Relaxed structures: SnO on SnS2

In the stack, the two sheets are strained by up to about 3% to share a cell.

The stack (O20S24Sn32), relaxed in r2SCAN+rVV10:
76
Lattice="7.4153 0 0 0 18.8953 0 0 0 23.1678" pbc="T T F"
S 0.001 2.1 7.002
S 3.709 2.1 7.002
S 1.853 5.25 7.007
S 5.561 5.25 7.007
S 0.001 8.396 7.009
S 3.709 8.396 7.009
S 1.852 11.546 7
S 5.56 11.546 7
S 0.002 14.696 7.002
S 3.709 14.696 7.002
S 1.852 17.847 7.005
S 5.56 17.847 7.005
Sn 0 -0.001 8.465
Sn 3.707 -0.001 8.465
Sn 1.854 3.148 8.466
Sn 5.562 3.148 8.466
Sn 0 6.299 8.471
Sn 3.708 6.299 8.471
Sn 1.854 9.45 8.465
Sn 5.562 9.45 8.465
Sn 0 12.598 8.465
Sn 3.707 12.598 8.465
Sn 1.854 15.744 8.463
Sn 5.562 15.744 8.463
S 1.857 1.046 9.933
S 5.564 1.046 9.933
S 3.706 4.195 9.933
S 7.414 4.195 9.933
S 1.855 7.353 9.937
S 5.563 7.353 9.937
S 3.705 10.504 9.926
S 7.413 10.504 9.926
S 1.857 13.646 9.932
S 5.565 13.646 9.932
S 3.703 16.791 9.922
S 7.411 16.791 9.922
Sn 0.308 2.061 13.796
Sn 4.016 2.061 13.796
Sn 0.31 5.841 13.796
Sn 4.018 5.841 13.796
Sn 0.312 9.612 13.8
Sn 4.019 9.612 13.8
Sn 0.308 13.396 13.798
Sn 4.016 13.396 13.798
Sn 0.313 17.18 13.804
Sn 4.02 17.18 13.804
O 0.31 0.173 14.971
O 4.018 0.173 14.971
O 2.163 2.059 15
O 5.871 2.059 15
O 0.31 3.949 14.967
O 4.018 3.949 14.967
O 2.164 5.839 15.002
O 5.872 5.839 15.002
O 0.31 7.727 14.971
O 4.018 7.727 14.971
O 2.165 9.618 15.004
O 5.873 9.618 15.004
O 0.31 11.506 14.967
O 4.018 11.506 14.967
O 2.163 13.397 15.001
O 5.871 13.397 15.001
O 0.31 15.286 14.968
O 4.018 15.286 14.968
O 2.165 17.176 15.008
O 5.873 17.176 15.008
Sn 2.163 0.171 16.174
Sn 5.871 0.171 16.174
Sn 2.164 3.949 16.171
Sn 5.872 3.949 16.171
Sn 2.163 7.728 16.174
Sn 5.87 7.728 16.174
Sn 2.164 11.507 16.172
Sn 5.871 11.507 16.172
Sn 2.163 15.286 16.173
Sn 5.871 15.286 16.173
